Relaxed structures: Pm-3m FeCo(110) on I4/mmm SnF4(001)

3 cells of FeCo(110) on 2 of SnF4(001), with [1-10] along [100]; the film is strained by +1.6% and −4.2% in the plane and +1.4% along its normal. The learned potential PET-MAD placed the film on the substrate, for up to three pairs of terminations. DFT then relaxed up to 6 Å on each side of the interface, with the rest of the substrate held and the rest of the film rigid, and the same atoms of each slab alone.

The interface (18 Co, 40 F, 18 Fe and 10 Sn atoms), relaxed in r2SCAN+rVV10:
86
Lattice="4.0647 0 0 0 8.1294 0 0 0 44.8" pbc="T T F"
F 4.053 0 6.719
F 4.053 4.065 6.719
F 4.063 2.03 8.582
F 2.028 4.061 8.582
Sn 4.061 4.061 8.597
F 4.063 6.095 8.582
F 2.028 8.126 8.582
Sn 4.061 8.126 8.597
F 4.061 0.003 10.487
F 4.061 4.067 10.487
F 2.03 2.034 10.62
F 2.03 6.099 10.62
F 2.032 0 12.511
F 0 2.032 12.511
Sn 2.032 2.032 12.511
F 2.032 4.065 12.511
F 0 6.097 12.511
Sn 2.032 6.097 12.511
F 0 0 14.414
F 2.032 2.032 14.411
F 0 4.065 14.414
F 2.032 6.097 14.411
Sn 0 0 16.314
F 2.032 0 16.314
F 0 2.032 16.314
Sn 0 4.065 16.314
F 2.032 4.065 16.314
F 0 6.097 16.314
F 0 0 18.214
F 2.032 2.032 18.217
F 0 4.065 18.214
F 2.032 6.097 18.217
F 2.032 0 20.117
F 0 2.032 20.117
Sn 2.032 2.032 20.117
F 2.032 4.065 20.117
F 0 6.097 20.117
Sn 2.032 6.097 20.117
F 4.034 0.016 21.945
F 0.16 4.087 21.947
F 2.062 2.018 22.022
F 2.058 6.103 22.022
Sn 3.372 4.084 23.722
Sn 3.899 0.018 23.837
F 1.87 0.013 24.052
F 3.887 1.943 24.071
F 3.886 6.227 24.097
F 1.117 4.071 24.707
F 3.886 0.012 25.845
F 3.244 4.112 26.589
Fe 3.724 0.046 27.823
Fe 3.728 2.668 27.941
Fe 3.728 5.551 27.943
Co 1.693 4.11 28.001
Co 1.688 1.38 28.116
Co 1.688 6.84 28.116
Fe 1.69 0.046 30.007
Co 3.72 1.391 29.99
Fe 1.684 2.763 29.971
Co 3.72 4.11 29.971
Fe 1.684 5.457 29.971
Co 3.72 6.83 29.99
Fe 3.725 0.046 32.007
Co 1.691 1.404 32.022
Fe 3.723 2.756 31.994
Co 1.692 4.11 32.014
Fe 3.723 5.464 31.994
Co 1.691 6.816 32.022
Fe 1.691 0.045 34.023
Co 3.723 1.4 34.023
Fe 1.691 2.755 34.023
Co 3.723 4.11 34.023
Fe 1.691 5.465 34.023
Co 3.723 6.82 34.023
Fe 3.723 0.045 36.051
Co 1.691 1.4 36.051
Fe 3.723 2.755 36.051
Co 1.691 4.11 36.051
Fe 3.723 5.465 36.051
Co 1.691 6.82 36.051
Fe 1.691 0.045 38.078
Co 3.723 1.4 38.078
Fe 1.691 2.755 38.078
Co 3.723 4.11 38.078
Fe 1.691 5.465 38.078
Co 3.723 6.82 38.078

The strained slab of Pm-3m FeCo(110) alone (18 Co and 18 Fe atoms), relaxed in r2SCAN+rVV10:
36
Lattice="4.0647 0 0 0 8.1294 0 0 0 24" pbc="T T F"
Fe 3.847 0.071 6.948
Fe 3.847 2.781 6.948
Fe 3.847 5.491 6.948
Co 1.814 1.426 7.054
Co 1.814 4.136 7.054
Co 1.814 6.846 7.054
Fe 1.815 0.071 8.966
Co 3.848 1.426 8.984
Fe 1.815 2.781 8.966
Co 3.848 4.136 8.984
Fe 1.815 5.491 8.966
Co 3.848 6.846 8.984
Fe 3.844 0.071 10.998
Co 1.811 1.426 11.006
Fe 3.844 2.781 10.998
Co 1.811 4.136 11.006
Fe 3.844 5.491 10.998
Co 1.811 6.846 11.006
Fe 1.812 0.071 13.014
Co 3.844 1.426 13.014
Fe 1.812 2.781 13.014
Co 3.844 4.136 13.014
Fe 1.812 5.491 13.014
Co 3.844 6.846 13.014
Fe 3.844 0.071 15.041
Co 1.812 1.426 15.041
Fe 3.844 2.781 15.041
Co 1.812 4.136 15.041
Fe 3.844 5.491 15.041
Co 1.812 6.846 15.041
Fe 1.812 0.071 17.069
Co 3.844 1.426 17.069
Fe 1.812 2.781 17.069
Co 3.844 4.136 17.069
Fe 1.812 5.491 17.069
Co 3.844 6.846 17.069
